Relaxed structures from a DFT study of the I2 stacking fault on (0001) in a random hcp Ru0.667Mo0.333 alloy

They can include metastable forms and reference structures, such as a clean host or a free molecule. Learned potentials proposed many of the starting structures, and made any amorphous part.

The alloy (Mo24Ru48), relaxed in r2SCAN:
72
Lattice="8.2205 -4.7461 0 0 9.4922 0 -1.3701 -0.791 13.1558" pbc="T T T"
Mo 5.476 0.078 1.01
Ru 4.114 -2.364 1.089
Ru -0.019 0.02 1.115
Mo 2.732 -0.002 1.106
Ru 1.36 2.343 1.139
Ru 4.09 2.373 1.128
Ru 6.836 2.414 1.111
Mo 0.06 4.622 1.087
Ru 2.761 4.709 1.109
Ru 5.519 4.772 1.136
Ru 6.856 -2.401 1.168
Mo 1.334 7.089 1.226
Mo 5.426 3.138 3.242
Mo 4.058 5.547 3.226
Ru 6.868 -3.985 3.325
Ru 2.759 -1.562 3.339
Mo 5.504 -1.597 3.3
Ru 1.369 0.779 3.322
Mo 6.889 0.797 3.348
Ru 0.015 3.147 3.347
Ru 2.718 3.149 3.295
Ru 1.383 5.525 3.311
Ru -0.006 7.932 3.314
Ru 4.101 0.776 3.35
Mo 1.402 7.087 5.4
Ru 4.119 -2.388 5.544
Ru 6.851 -2.343 5.454
Ru 0.015 0.008 5.46
Ru 2.729 0.012 5.452
Ru 5.449 -0.018 5.494
Ru 1.378 2.355 5.475
Ru 4.13 2.368 5.478
Mo 6.834 2.372 5.497
Ru 0.005 4.713 5.454
Mo 2.754 4.662 5.544
Mo 5.543 4.813 5.544
Ru 2.745 -1.6 7.638
Ru 1.364 0.79 7.647
Mo 4.061 0.823 7.607
Mo 6.86 0.818 7.649
Mo 0.001 3.123 7.634
Ru 6.839 -3.965 7.709
Ru 5.472 -1.578 7.652
Ru 2.718 3.172 7.685
Ru 5.466 3.173 7.713
Ru 1.372 5.533 7.717
Ru 4.101 5.54 7.68
Mo 0.039 7.987 7.769
Mo 4.08 -2.37 9.795
Ru 6.87 -2.384 9.833
Ru 6.843 2.407 9.837
Ru 0.011 4.717 9.831
Ru 2.736 4.763 9.822
Ru 5.484 4.783 9.819
Ru 1.338 7.1 9.833
Ru -0.005 0.03 9.875
Mo 2.755 -0.009 9.875
Mo 5.55 0.018 9.856
Mo 1.392 2.405 9.906
Ru 4.137 2.398 9.867
Ru 6.884 -3.962 12.039
Ru 2.691 -1.559 12.041
Mo 5.485 -1.645 11.991
Ru 4.045 0.837 12.032
Ru 2.764 3.146 12.023
Ru -0.009 3.154 12.036
Ru 5.484 3.195 12.019
Mo 1.357 5.532 12.028
Ru 0.015 7.944 11.975
Ru 1.357 0.795 12.052
Mo 6.803 0.87 12.081
Mo 4.098 5.455 12.118

The alloy (Mo24Ru48), relaxed in r2SCAN:
72
Lattice="8.2205 -4.7461 0 0 9.4922 0 0 -1.582 13.1553" pbc="T T T"
Ru 2.737 3.186 1.044
Ru 5.504 3.221 1.038
Ru 8.176 3.223 1.046
Ru 4.092 5.532 1.049
Ru 6.877 -3.984 1.052
Mo 2.722 -1.576 1.114
Ru 5.449 -1.634 1.127
Ru 1.35 0.805 1.057
Mo 4.092 0.819 1.06
Mo 6.803 0.779 1.145
Ru 0.02 3.113 1.059
Mo 1.361 5.465 1.134
Mo 6.817 2.38 3.215
Mo 5.412 4.812 3.2
Mo 6.834 -2.386 3.278
Ru 4.084 -2.344 3.309
Ru 0.037 -0.031 3.299
Ru 2.743 -0.023 3.302
Ru 1.44 2.355 3.34
Ru 4.105 2.366 3.337
Ru 2.744 4.72 3.293
Ru 1.336 7.154 3.324
Ru 5.445 -0.058 3.381
Mo 0.047 4.644 3.367
Mo 2.763 6.282 5.444
Ru 5.476 -3.179 5.539
Ru 1.375 -0.798 5.491
Ru 4.099 -0.799 5.499
Ru 6.829 -0.797 5.528
Ru 0.009 1.611 5.482
Ru 2.745 1.557 5.511
Ru 5.501 1.564 5.505
Mo 8.21 1.578 5.5
Ru 1.4 3.924 5.486
Mo 4.138 3.873 5.54
Mo 6.915 4.011 5.534
Ru 4.115 -2.396 7.639
Ru 6.846 -2.376 7.638
Ru 2.742 -0.011 7.623
Mo 5.444 0.015 7.608
Mo 1.376 2.323 7.594
Ru 8.209 -4.753 7.668
Ru 4.097 2.377 7.661
Ru 6.841 2.372 7.682
Ru 2.749 4.747 7.712
Ru 5.477 4.747 7.686
Mo 0.03 4.778 7.668
Mo 1.406 7.211 7.771
Mo 5.47 -3.178 9.78
Mo 6.882 -0.753 9.849
Ru 1.39 3.909 9.843
Ru 4.114 3.956 9.827
Ru 6.859 3.96 9.845
Ru 8.198 -3.17 9.88
Ru 1.358 -0.759 9.901
Mo 4.087 -0.806 9.937
Mo 2.746 1.609 9.936
Ru 5.494 1.611 9.893
Ru 8.21 1.618 9.882
Ru 2.715 6.313 9.865
Ru 8.215 -4.749 12.008
Ru 4.114 -2.346 12.048
Ru 5.482 0.019 11.999
Ru 1.374 2.369 12.031
Ru 4.095 2.359 12.03
Ru 6.818 2.382 12.022
Mo 0.046 4.813 12.008
Mo 2.759 4.751 11.957
Ru 1.383 7.151 12.007
Mo 6.887 -2.332 12.123
Ru 2.728 0.011 12.065
Mo 5.496 4.766 12.066

The alloy (Mo24Ru48), relaxed in r2SCAN:
72
Lattice="8.2205 -4.7461 0 0 9.4922 0 1.3701 -0.791 13.1537" pbc="T T T"
Ru 6.862 -3.954 1.046
Mo 4.119 0.765 1.049
Ru 8.211 3.205 1.043
Ru 4.081 5.524 1.046
Ru 5.465 -1.607 1.071
Ru 8.217 -1.613 1.055
Ru 1.361 0.793 1.075
Mo 6.867 0.819 1.122
Ru 2.773 3.164 1.051
Ru 5.487 3.186 1.075
Mo 1.319 5.436 1.111
Mo 2.677 7.866 1.112
Ru 8.274 -3.176 3.245
Ru 2.721 1.565 3.212
Mo 6.86 3.911 3.203
Ru 4.074 3.954 3.249
Mo 5.475 6.278 3.182
Ru 4.081 -0.766 3.27
Mo 6.818 -0.802 3.282
Ru 1.429 -0.747 3.251
Ru 5.442 1.613 3.318
Mo 8.254 1.623 3.349
Ru 1.422 3.945 3.263
Ru 2.783 6.296 3.265
Mo 4.164 -2.328 5.443
Ru 2.709 4.759 5.444
Mo 8.228 -4.655 5.5
Ru 6.862 -2.385 5.55
Ru 8.228 -0.058 5.508
Ru 2.734 0.001 5.493
Ru 5.465 0.05 5.499
Ru 4.128 2.337 5.514
Ru 1.361 2.422 5.495
Ru 6.821 2.355 5.498
Mo 1.365 7.116 5.49
Mo 5.394 4.671 5.565
Mo 6.83 0.819 7.631
Mo 2.742 3.123 7.617
Ru 5.504 -1.594 7.694
Ru 8.217 -1.58 7.678
Mo 2.775 -1.524 7.726
Ru 1.346 0.777 7.688
Ru 4.102 0.784 7.677
Ru 5.465 3.164 7.713
Ru 8.208 3.175 7.702
Ru 4.11 5.537 7.722
Ru 6.838 5.53 7.699
Mo 1.376 5.558 7.711
Ru 8.233 -4.745 9.838
Mo 6.831 -2.4 9.789
Ru 1.365 2.355 9.85
Ru 2.763 4.696 9.846
Ru 5.474 4.746 9.829
Ru 2.726 0.03 9.879
Mo 5.466 -0.008 9.919
Mo 8.256 0.005 9.872
Mo 4.121 2.387 9.895
Ru 6.872 2.4 9.885
Ru 4.069 7.101 9.855
Ru 1.354 7.159 9.862
Ru 5.466 -1.57 12.038
Ru 2.751 -1.532 12.011
Ru 1.383 0.783 12.041
Ru 6.858 0.807 12.019
Mo 4.154 5.54 11.955
Mo 1.439 5.63 12.011
Mo 8.24 -1.563 12.142
Ru 4.1 0.789 12.11
Ru 5.477 3.133 12.059
Ru 2.756 3.153 12.067
Ru 8.196 3.154 12.072
Mo 6.865 5.508 12.097

The alloy (Mo24Ru48), relaxed in r2SCAN:
72
Lattice="8.2205 -4.7461 0 0 9.4922 0 -1.3701 0.791 13.1557" pbc="T T T"
Ru 6.854 -3.955 1.086
Ru 5.477 -1.61 1.07
Ru 1.353 0.797 1.093
Mo 4.103 0.794 1.066
Mo 6.867 0.816 1.092
Ru 0.009 3.125 1.11
Ru 2.761 3.162 1.079
Ru 5.488 3.189 1.084
Mo 1.321 5.434 1.133
Ru 4.072 5.523 1.093
Ru -0.007 7.949 1.051
Mo 2.697 7.893 1.167
Ru 1.36 -0.769 3.246
Ru 2.73 1.562 3.225
Ru 4.099 3.947 3.215
Mo 6.792 3.951 3.209
Mo 5.425 6.333 3.185
Ru 4.102 -0.758 3.26
Mo 6.889 -0.809 3.265
Ru 0.017 1.556 3.251
Ru 5.472 1.585 3.253
Ru 1.386 3.96 3.264
Ru 2.752 6.333 3.274
Mo 0.047 6.389 3.347
Mo 2.798 -1.578 5.407
Ru 1.355 0.807 5.436
Ru 4.159 0.825 5.396
Ru 6.772 0.769 5.445
Ru 2.703 3.113 5.385
Ru 0.027 3.153 5.407
Ru 5.482 3.151 5.407
Mo 6.886 -3.876 5.504
Ru 5.443 -1.585 5.51
Ru 1.391 5.476 5.456
Mo 4.06 5.402 5.552
Mo 0.008 7.865 5.559
Ru 1.358 2.384 7.642
Mo 4.007 2.395 7.557
Mo -0.027 4.74 7.606
Ru 6.791 -2.369 7.702
Ru 2.745 -0.017 7.676
Ru 5.472 -0.004 7.66
Mo 6.827 2.418 7.706
Ru 5.499 4.743 7.727
Ru 2.751 4.764 7.74
Ru 1.399 7.087 7.719
Ru 4.14 7.065 7.692
Mo 0.111 0.103 7.756
Mo 4.083 -0.796 9.794
Mo 5.519 1.608 9.843
Ru 5.494 -3.154 9.902
Ru 6.852 -0.804 9.901
Ru -0.007 1.624 9.889
Mo 2.735 1.565 9.903
Mo 1.392 3.968 9.932
Ru 4.136 3.969 9.902
Ru 6.851 3.992 9.91
Ru 0.028 6.281 9.853
Ru 2.75 6.344 9.88
Ru 1.326 8.676 9.885
Ru 6.861 -2.373 12.019
Ru 0.021 0.049 12.018
Ru 2.732 0.016 12.031
Ru 4.117 2.387 12.007
Mo 6.907 2.46 12.015
Ru 2.744 4.721 12.035
Mo 1.397 7.135 11.967
Mo 5.505 0.006 12.129
Ru 1.359 2.375 12.089
Ru 0.015 4.743 12.064
Ru 5.456 4.737 12.069
Mo 4.122 7.084 12.103

The alloy (Mo24Ru48), relaxed in r2SCAN:
72
Lattice="8.2205 -4.7461 0 0 9.4922 0 0 1.582 13.1549" pbc="T T T"
Mo 4.092 0.794 1.038
Ru 5.487 -1.609 1.068
Ru 1.362 0.806 1.076
Mo 6.843 0.813 1.127
Ru 0.005 3.122 1.092
Ru 2.76 3.165 1.071
Ru 5.481 3.184 1.069
Ru 8.212 3.199 1.057
Mo 1.299 5.43 1.133
Ru 4.074 5.527 1.078
Ru 6.864 5.542 1.076
Mo 2.695 7.882 1.145
Ru 4.099 3.943 3.247
Mo 6.802 3.949 3.198
Mo 5.428 6.325 3.174
Ru 4.121 -0.767 3.29
Mo 6.881 -0.817 3.281
Ru 0.029 1.559 3.29
Ru 2.737 1.576 3.266
Ru 5.464 1.581 3.317
Ru 1.391 3.945 3.323
Ru 2.758 6.324 3.272
Ru 1.368 8.74 3.271
Mo 0.046 6.387 3.355
Ru 1.384 0.799 5.45
Ru 4.09 0.787 5.405
Ru 6.808 0.766 5.444
Ru 2.764 3.14 5.426
Ru 0.007 3.199 5.436
Ru 5.498 3.167 5.432
Ru 1.387 5.503 5.439
Mo 2.753 7.889 5.362
Ru 5.484 -1.607 5.473
Mo 8.197 3.132 5.527
Mo 4.118 5.458 5.519
Mo 6.918 5.579 5.497
Ru 8.194 -3.17 7.64
Ru 4.131 -0.828 7.61
Ru 6.861 -0.81 7.599
Ru 2.764 1.571 7.584
Mo 5.446 1.593 7.554
Mo 1.453 3.807 7.611
Ru 4.141 3.982 7.649
Ru 5.435 6.323 7.632
Ru 6.81 3.954 7.665
Mo 0.059 6.196 7.67
Ru 2.729 6.355 7.653
Mo 1.359 8.806 7.737
Mo 5.437 -0.049 9.777
Mo 6.887 2.479 9.816
Ru 4.124 7.124 9.846
Ru 6.855 -2.344 9.917
Ru 2.719 -0.007 9.894
Ru 8.182 -0.018 9.917
Ru 1.369 2.382 9.894
Mo 4.028 2.424 9.929
Mo 2.685 4.846 9.906
Ru 5.487 4.797 9.89
Ru 8.208 4.794 9.884
Ru 1.352 7.1 9.86
Ru 0.013 3.152 12.039
Ru 5.499 3.159 12.037
Mo 2.791 7.931 11.956
Mo 5.504 -1.599 12.121
Ru 1.39 0.826 12.079
Ru 4.118 0.807 12.051
Mo 6.88 0.811 12.126
Ru 2.732 3.18 12.082
Ru 1.383 5.544 12.106
Ru 4.107 5.512 12.063
Ru 6.816 5.522 12.09
Mo 0.062 7.993 12.055

The alloy (Mo24Ru48), relaxed in r2SCAN:
72
Lattice="8.2205 -4.7461 0 0 9.4922 0 1.3701 0.791 13.1557" pbc="T T T"
Ru 5.464 -1.607 1.078
Ru 8.234 -1.619 1.117
Ru 1.375 0.794 1.118
Mo 4.099 0.782 1.096
Mo 6.838 0.797 1.118
Ru 2.769 3.167 1.117
Ru 5.486 3.173 1.091
Ru 8.214 3.19 1.097
Mo 1.289 5.443 1.099
Ru 4.081 5.524 1.096
Ru 6.853 5.554 1.122
Mo 2.711 7.87 1.15
Ru 2.743 1.58 3.242
Ru 4.097 3.943 3.237
Mo 6.808 3.937 3.172
Mo 5.428 6.337 3.176
Ru 8.249 -3.195 3.28
Ru 4.124 -0.764 3.3
Mo 6.884 -0.816 3.254
Ru 5.467 1.587 3.325
Ru 1.391 3.938 3.303
Ru 2.751 6.314 3.263
Ru 1.378 8.728 3.265
Mo 8.275 1.615 3.359
Ru 4.095 0.812 5.437
Ru 1.381 5.505 5.444
Mo 2.769 7.882 5.37
Ru 5.488 -1.589 5.51
Ru 8.231 -1.555 5.454
Ru 1.394 0.807 5.474
Ru 6.809 0.775 5.457
Ru 2.749 3.145 5.471
Ru 5.495 3.155 5.481
Mo 8.202 3.159 5.498
Mo 4.116 5.461 5.537
Mo 6.906 5.601 5.53
Ru 4.115 -0.804 7.588
Ru 6.845 -0.776 7.596
Ru 2.749 1.594 7.619
Mo 5.454 1.599 7.626
Mo 8.235 1.6 7.615
Mo 1.364 3.917 7.606
Ru 4.086 3.963 7.62
Ru 6.84 3.965 7.644
Ru 5.468 6.326 7.606
Ru 8.211 -3.169 7.665
Ru 2.732 6.32 7.657
Mo 1.429 8.784 7.707
Mo 5.503 -1.592 9.738
Ru 8.239 -1.599 9.802
Ru 5.481 3.165 9.833
Ru 8.164 3.161 9.796
Ru 1.402 5.558 9.849
Ru 4.139 5.558 9.791
Ru 6.823 5.55 9.783
Ru 2.712 7.862 9.787
Mo 4.009 0.736 9.895
Ru 1.341 0.825 9.872
Mo 6.943 0.816 9.943
Mo 2.735 3.176 9.924
Mo 4.101 7.121 11.949
Ru 5.492 0.037 12.031
Ru 6.8 2.418 12.038
Mo 1.309 7.236 11.965
Mo 6.851 -2.409 12.103
Ru 2.746 0.041 12.077
Mo 8.318 -0.035 12.114
Ru 1.408 2.329 12.074
Ru 4.108 2.375 12.073
Ru 2.789 4.746 12.121
Ru 5.471 4.746 12.075
Ru 8.204 4.763 12.105

The alloy (Mo24Ru48), relaxed in r2SCAN:
72
Lattice="8.2194 -4.7455 0 0 9.4909 0 -1.3699 -0.7909 13.1517" pbc="T T T"
Mo 5.479 4.671 1.049
Mo 6.926 -2.392 1.137
Ru 0.023 -0.02 1.131
Ru 2.728 -0.002 1.08
Ru 5.51 0.015 1.149
Mo 4.071 2.3 1.101
Ru 6.877 2.346 1.112
Ru 1.334 2.427 1.088
Ru 2.708 4.746 1.099
Ru 1.386 7.121 1.113
Mo 4.079 -2.389 1.152
Ru -0.013 4.768 1.195
Mo 1.323 0.832 3.177
Ru 6.835 -3.931 3.301
Mo 2.705 -1.57 3.348
Ru 5.492 -1.556 3.331
Ru 4.12 0.765 3.32
Ru 6.817 0.787 3.29
Ru 1.37 5.543 3.321
Ru 4.102 5.528 3.293
Ru -0.007 7.921 3.317
Ru 0.014 3.176 3.368
Mo 2.766 3.229 3.359
Mo 5.533 3.179 3.381
Mo -0.044 -0.021 5.427
Mo 0.017 4.795 5.418
Mo 4.171 -2.397 5.457
Ru 6.89 -2.372 5.482
Mo 2.81 0.048 5.493
Ru 5.474 -0.002 5.509
Ru 1.403 2.381 5.485
Ru 4.121 2.407 5.482
Ru 6.84 2.389 5.486
Ru 2.72 4.766 5.512
Ru 5.492 4.753 5.507
Ru 1.363 7.158 5.461
Mo -0.016 3.169 7.619
Ru 2.734 3.163 7.64
Ru 6.833 -3.972 7.662
Ru 5.479 -1.567 7.682
Mo 1.352 0.767 7.7
Ru 4.126 0.807 7.681
Ru 6.832 0.766 7.661
Ru 5.48 3.168 7.679
Ru 1.401 5.5 7.672
Ru 4.106 5.522 7.678
Mo 2.768 -1.618 7.757
Mo -0.052 7.821 7.754
Ru 4.143 -2.387 9.834
Ru 6.888 -2.406 9.819
Ru -0.028 -0.011 9.812
Mo 5.435 -0.032 9.821
Ru 4.128 2.398 9.81
Ru 5.489 4.746 9.826
Mo 2.741 4.805 9.828
Ru 2.765 -0.002 9.85
Mo 1.438 2.343 9.913
Ru 6.826 2.358 9.859
Mo -0.024 4.744 9.883
Ru 1.355 7.156 9.865
Ru 6.797 -3.955 11.998
Mo 2.762 -1.633 11.994
Ru -0.001 3.145 12.027
Ru 2.707 3.194 12.037
Ru 5.466 3.169 11.985
Ru 0 7.844 12.004
Mo 5.581 -1.599 12.065
Mo 1.211 0.738 12.074
Ru 6.842 0.824 12.067
Mo 4.108 0.939 12.088
Ru 4.117 5.513 12.064
Ru 1.358 5.551 12.077

The alloy (Mo24Ru48), relaxed in r2SCAN:
72
Lattice="8.2194 -4.7455 0 0 9.4909 0 0 -1.5818 13.1594" pbc="T T T"
Ru 2.744 -1.579 1.045
Ru 1.393 0.723 1.028
Ru 1.365 5.525 1.046
Ru 4.065 5.54 1.031
Mo 6.863 -3.969 1.07
Ru 4.133 0.777 1.098
Ru 6.871 0.799 1.064
Ru 2.747 3.192 1.067
Mo 5.451 3.176 1.057
Ru 8.186 3.201 1.056
Mo 5.427 -1.52 1.153
Mo 0.14 3.176 1.157
Mo 2.708 0.021 3.171
Ru 8.186 -4.715 3.292
Mo 4.076 -2.473 3.283
Ru 6.876 -2.335 3.317
Ru 5.538 0.014 3.333
Ru 8.191 -0.003 3.327
Mo 6.925 2.366 3.348
Ru 2.719 4.736 3.285
Ru 5.469 4.733 3.29
Ru 1.357 7.107 3.345
Ru 1.356 2.322 3.363
Mo 4.072 2.397 3.382
Mo 1.333 -0.816 5.442
Mo 5.543 -3.175 5.482
Mo 4.18 -0.76 5.452
Ru 6.842 -0.801 5.511
Ru 0.037 1.572 5.513
Ru 2.784 1.583 5.512
Ru 5.491 1.628 5.536
Ru 8.204 1.602 5.511
Mo 1.401 3.989 5.461
Ru 4.095 3.985 5.523
Ru 6.863 3.954 5.523
Ru 2.736 6.37 5.488
Ru 8.207 -0.016 7.644
Mo 1.351 2.368 7.624
Ru 4.103 2.38 7.641
Ru 8.193 -4.764 7.671
Ru 6.839 -2.36 7.683
Mo 2.72 -0.024 7.698
Ru 5.483 0.015 7.66
Ru 6.856 2.384 7.661
Ru 2.77 4.709 7.65
Ru 5.481 4.735 7.679
Mo 1.317 7.04 7.717
Mo 4.133 -2.402 7.77
Ru 4.128 -0.783 9.835
Mo 6.826 -0.797 9.771
Ru 5.499 1.593 9.84
Mo 4.13 4.01 9.847
Ru 5.51 -3.167 9.866
Ru 1.354 -0.794 9.851
Ru 0.02 1.549 9.857
Mo 2.775 1.563 9.92
Ru 8.199 1.57 9.896
Mo 1.363 3.977 9.916
Ru 6.857 3.954 9.88
Ru 2.717 6.384 9.894
Ru 8.189 -4.736 12
Mo 4.07 -2.4 11.984
Mo 5.51 0.025 12.04
Ru 1.348 2.387 12.023
Ru 4.123 2.363 12.029
Ru 6.845 2.368 11.999
Ru 2.732 4.745 12.041
Ru 1.349 7.099 12.019
Mo 6.88 -2.428 12.062
Mo 2.659 0.026 12.112
Ru 8.204 0.013 12.088
Ru 5.45 4.725 12.051

The alloy (Mo24Ru48), relaxed in r2SCAN:
72
Lattice="8.2194 -4.7455 0 0 9.4909 0 1.3699 -0.7909 13.1576" pbc="T T T"
Ru 1.366 0.744 1.05
Ru 2.746 3.185 1.048
Mo 6.804 5.528 1.039
Ru 4.079 5.582 1.032
Mo 8.272 -1.632 1.14
Mo 5.489 -1.514 1.107
Ru 4.117 0.799 1.081
Ru 6.875 0.807 1.096
Mo 5.428 3.13 1.06
Ru 8.215 3.171 1.068
Ru 1.356 5.533 1.061
Ru 2.738 7.908 1.051
Ru 6.889 -0.77 3.249
Ru 8.209 1.58 3.23
Mo 2.688 1.654 3.23
Mo 4.154 4.044 3.247
Ru 2.709 6.34 3.224
Ru 1.374 8.696 3.24
Ru 8.221 -3.169 3.281
Mo 4.103 -0.86 3.265
Ru 5.547 1.565 3.255
Ru 1.412 3.962 3.302
Ru 5.458 6.326 3.28
Mo 6.973 3.918 3.389
Mo 6.894 -2.458 5.412
Mo 5.552 0.096 5.426
Mo 2.661 -0.001 5.475
Ru 8.181 -0.03 5.545
Ru 1.388 2.358 5.503
Ru 4.194 2.397 5.478
Ru 6.847 2.409 5.526
Mo 2.712 4.857 5.463
Ru 1.361 7.108 5.467
Ru 4.114 7.099 5.485
Ru 8.223 -4.704 5.556
Ru 5.469 4.747 5.561
Mo 2.74 3.141 7.631
Ru 8.193 -1.568 7.696
Ru 1.337 0.788 7.717
Mo 4.082 0.765 7.696
Ru 6.855 0.819 7.688
Ru 5.469 3.145 7.672
Ru 8.241 3.168 7.71
Ru 1.356 5.517 7.679
Ru 4.136 5.492 7.694
Ru 6.843 5.531 7.718
Mo 2.688 7.829 7.697
Mo 5.485 -1.591 7.763
Ru 2.725 -0.006 9.833
Mo 8.19 -0.015 9.77
Ru 1.39 2.349 9.845
Ru 6.865 2.391 9.841
Mo 5.483 4.786 9.827
Ru 6.866 -2.375 9.86
Ru 4.085 -2.323 9.875
Ru 5.493 0.012 9.851
Mo 4.141 2.354 9.928
Ru 8.225 4.738 9.873
Mo 2.729 4.766 9.898
Ru 1.356 7.108 9.879
Mo 5.436 -1.63 11.99
Mo 8.268 -1.642 12.035
Ru 1.349 0.79 12.027
Ru 2.716 3.18 12.032
Ru 8.232 3.159 12.034
Ru 6.825 5.505 12.035
Ru 2.721 7.887 12.042
Mo 6.89 0.821 12.051
Ru 5.491 3.164 12.076
Ru 1.359 5.542 12.119
Ru 4.099 5.529 12.088
Mo 4.034 0.799 12.155

The alloy (Mo24Ru48), relaxed in r2SCAN:
72
Lattice="8.2194 -4.7455 0 0 9.4909 0 -1.3699 0.7909 13.1519" pbc="T T T"
Mo 6.818 5.536 1.015
Ru 1.358 0.749 1.087
Ru 4.115 0.805 1.087
Ru 6.866 0.804 1.112
Mo 5.428 3.128 1.089
Ru 2.748 3.196 1.055
Ru 1.36 5.543 1.11
Ru 4.081 5.566 1.051
Ru -0.006 7.92 1.09
Ru 2.731 7.912 1.086
Mo 5.473 -1.53 1.179
Mo 0.064 3.137 1.152
Mo 2.699 1.611 3.161
Ru -0.017 6.319 3.221
Ru 2.734 6.325 3.224
Mo 4.067 -0.81 3.278
Ru 6.858 -0.775 3.25
Ru -0.023 1.599 3.264
Ru 5.487 1.554 3.278
Ru 1.384 3.97 3.271
Mo 4.143 4.006 3.304
Mo 6.926 3.979 3.344
Ru 5.462 6.314 3.259
Ru 1.366 8.697 3.254
Mo 1.278 0.733 5.401
Ru 6.838 0.824 5.444
Ru 0.025 3.164 5.417
Ru 5.498 3.188 5.439
Mo 1.429 5.571 5.398
Ru 6.842 -3.921 5.45
Ru 2.745 -1.562 5.452
Mo 5.56 -1.614 5.535
Mo 4.144 0.917 5.518
Ru 2.758 3.177 5.461
Ru 4.075 5.546 5.456
Ru 0.018 7.849 5.467
Mo 1.429 2.311 7.595
Ru 6.841 2.375 7.645
Mo -0.068 4.743 7.611
Ru 6.865 -2.358 7.734
Mo 2.789 -0.108 7.749
Ru 5.465 -0.026 7.701
Ru 4.139 2.458 7.703
Ru 2.751 4.742 7.713
Ru 5.453 4.753 7.71
Ru 1.373 7.12 7.659
Ru 4.14 7.094 7.689
Mo -0.1 9.405 7.73
Mo 5.465 1.554 9.807
Ru 4.132 -0.79 9.9
Ru 6.871 -0.818 9.874
Ru 1.353 -0.732 9.885
Ru 0.015 1.581 9.902
Ru 2.755 1.577 9.875
Mo 1.401 3.909 9.86
Ru 6.83 3.944 9.899
Ru 4.13 3.974 9.889
Mo 0.007 6.337 9.919
Ru 5.49 6.316 9.893
Mo 2.732 6.372 9.852
Ru 6.836 -2.371 12.012
Mo 2.698 -0.052 11.998
Mo 4.14 2.412 12.027
Ru 5.491 4.737 12.031
Ru -0.009 4.769 12.024
Ru 4.087 7.094 12.021
Ru -0.011 9.466 12.033
Mo 5.539 -0.062 12.054
Mo 1.293 2.39 12.138
Ru 6.836 2.378 12.084
Ru 2.741 4.748 12.059
Ru 1.353 7.115 12.068

The alloy (Mo24Ru48), relaxed in r2SCAN:
72
Lattice="8.2194 -4.7455 0 0 9.4909 0 0 1.5818 13.1612" pbc="T T T"
Mo 6.833 5.537 0.984
Ru 4.079 5.558 1.044
Ru 1.361 0.742 1.093
Ru 4.118 0.799 1.091
Ru 6.865 0.796 1.096
Mo 0.065 3.14 1.127
Mo 5.445 3.122 1.054
Ru 2.757 3.193 1.051
Ru 8.208 3.162 1.066
Ru 1.35 5.542 1.102
Ru 2.732 7.903 1.06
Mo 5.476 -1.554 1.19
Mo 2.687 1.62 3.145
Ru 2.734 6.324 3.227
Ru 8.214 -3.143 3.31
Mo 4.057 -0.816 3.277
Ru 6.869 -0.781 3.274
Ru 5.488 1.552 3.297
Ru 8.194 1.57 3.26
Ru 1.378 3.964 3.31
Mo 4.116 4.001 3.331
Ru 5.48 6.296 3.288
Ru 1.358 8.692 3.289
Mo 6.92 3.961 3.376
Mo 5.549 -1.611 5.428
Mo 1.367 0.751 5.444
Ru 6.847 0.775 5.449
Ru 5.467 3.196 5.426
Ru 8.215 3.162 5.443
Mo 1.394 5.586 5.375
Mo 4.156 0.819 5.462
Ru 0.036 3.164 5.459
Ru 2.762 3.176 5.462
Ru 6.873 5.547 5.457
Ru 4.088 5.555 5.466
Ru 2.732 7.917 5.453
Ru 8.216 -3.146 7.638
Ru 6.794 -0.795 7.619
Ru 5.498 1.58 7.606
Ru 8.195 1.562 7.612
Ru 4.125 3.973 7.601
Ru 6.868 3.953 7.59
Ru 2.795 6.292 7.638
Ru 5.488 6.345 7.64
Mo 4.104 -0.778 7.667
Mo 1.3 4.018 7.655
Mo 1.277 8.619 7.693
Mo 2.731 1.733 7.76
Mo 6.838 2.409 9.747
Ru 6.837 -2.36 9.902
Ru 2.694 0.03 9.894
Ru 5.491 -0.001 9.861
Ru 1.349 2.327 9.886
Ru 4.139 2.335 9.856
Mo 2.83 4.619 9.88
Ru 0.006 4.715 9.891
Ru 5.507 4.766 9.889
Mo 1.369 7.064 9.931
Mo 4.161 7.172 9.869
Ru 0.022 9.481 9.895
Mo 4.076 0.727 12.016
Mo 5.479 3.208 12.044
Ru 5.467 -1.581 12.073
Ru 8.21 -1.578 12.071
Ru 1.367 0.765 12.082
Mo 6.907 0.764 12.057
Ru 8.195 3.162 12.098
Ru 1.353 5.545 12.063
Ru 6.867 5.515 12.052
Ru 4.118 5.55 12.078
Ru 2.729 7.9 12.09
Mo 2.66 3.183 12.154
